Relaxed crystal structures

Pd6PtIn (C2/m), relaxed in r2SCAN:
{"group": "C2/m", "cell": {"a": 8.762, "b": 3.965, "c": 8.009, "beta": 117.33}, "sites": [["Pd", "4i", 0.2487, 0, 0.3715], ["Pd", "4i", 0.2518, 0, 0.8774], ["Pd", "4i", 0.4999, 0, 0.752], ["Pt", "2a", 0, 0, 0], ["In", "2c", 0, 0, 0.5]]}

HfPd4In3 (I4/mmm), relaxed in r2SCAN:
{"group": "I4/mmm", "cell": {"a": 4.652, "c": 12.958}, "sites": [["Hf", "2a", 0, 0, 0], ["Pd", "8g", 0, 0.5, 0.1223], ["In", "2b", 0, 0, 0.5], ["In", "4e", 0, 0, 0.2502]]}

Pd5InAs (P4/mmm), relaxed in PBEsol:
{"group": "P4/mmm", "cell": {"a": 3.985, "c": 6.967}, "sites": [["Pd", "1a", 0, 0, 0], ["Pd", "4i", 0, 0.5, 0.2883], ["In", "1c", 0.5, 0.5, 0], ["As", "1b", 0, 0, 0.5]]}

Sc4Pd3In (R-3m), relaxed in r2SCAN:
{"group": "R-3m", "cell": {"a": 4.755, "c": 23.253}, "sites": [["Sc", "6c", 0, 0, 0.1178], ["Sc", "6c", 0, 0, 0.3695], ["Pd", "3a", 0, 0, 0], ["Pd", "6c", 0, 0, 0.2429], ["In", "3b", 0, 0, 0.5]]}

TaPd12In3 (P4/mmm), relaxed in r2SCAN:
{"group": "P4/mmm", "cell": {"a": 3.967, "c": 16.057}, "sites": [["Ta", "1a", 0, 0, 0], ["Pd", "1c", 0.5, 0.5, 0], ["Pd", "1d", 0.5, 0.5, 0.5], ["Pd", "2h", 0.5, 0.5, 0.2446], ["Pd", "4i", 0, 0.5, 0.1173], ["Pd", "4i", 0, 0.5, 0.3734], ["In", "1b", 0, 0, 0.5], ["In", "2g", 0, 0, 0.2506]]}

TaPd12In3 (I4/mmm), relaxed in r2SCAN:
{"group": "I4/mmm", "cell": {"a": 5.747, "c": 15.313}, "sites": [["Ta", "2a", 0, 0, 0], ["In", "2b", 0, 0, 0.5], ["In", "4d", 0, 0.5, 0.25], ["Pd", "4c", 0, 0.5, 0], ["Pd", "4e", 0, 0, 0.2507], ["Pd", "16m", 0.2456, 0.2456, 0.1216]]}

Sc4Pd3In (Im-3m), relaxed in r2SCAN:
{"group": "Im-3m", "cell": {"a": 6.722}, "sites": [["In", "2a", 0, 0, 0], ["Pd", "6b", 0, 0.5, 0.5], ["Sc", "8c", 0.25, 0.25, 0.25]]}

Sc3Pd4In (Im-3m), relaxed in r2SCAN:
{"group": "Im-3m", "cell": {"a": 6.565}, "sites": [["In", "2a", 0, 0, 0], ["Sc", "6b", 0, 0.5, 0.5], ["Pd", "8c", 0.25, 0.25, 0.25]]}

TaPd12In3 (Cmmm), relaxed in r2SCAN:
{"group": "Cmmm", "cell": {"a": 7.991, "b": 15.948, "c": 3.962}, "sites": [["Ta", "2a", 0, 0, 0], ["Pd", "4f", 0.25, 0.25, 0.5], ["Pd", "4h", 0.24, 0, 0.5], ["Pd", "4j", 0, 0.1212, 0.5], ["Pd", "4j", 0, 0.3768, 0.5], ["Pd", "8p", 0.2433, 0.122, 0], ["In", "2b", 0.5, 0, 0], ["In", "4i", 0, 0.2515, 0]]}
